Relaxed surfaces of ThC (C2/m)

Miller indices refer to the conventional cell with roughly a = 31.6 Å, b = 3.8 Å, c = 3.8 Å, beta = 92.4°. A slab's termination, or an adsorbate's site, needn't be the most stable one. Unless it was free, the lattice is the bulk crystal's, which may come from another functional.

A (100) slab (6 C and 6 Th atoms), relaxed in r2SCAN:
12
Lattice="3.7848 0 0 0 3.8412 0 0 0 30.0178" pbc="T T F"
Th 1.892 0.078 8.389
C 0 1.958 8.518
C 1.892 0.064 10.861
Th 0 1.988 10.966
Th 1.892 0.065 13.691
C 0 1.981 13.75
C 1.892 0.066 16.267
Th 0 1.982 16.327
Th 1.892 0.059 19.052
C 0 1.983 19.156
C 1.892 0.089 21.499
Th 0 1.969 21.629
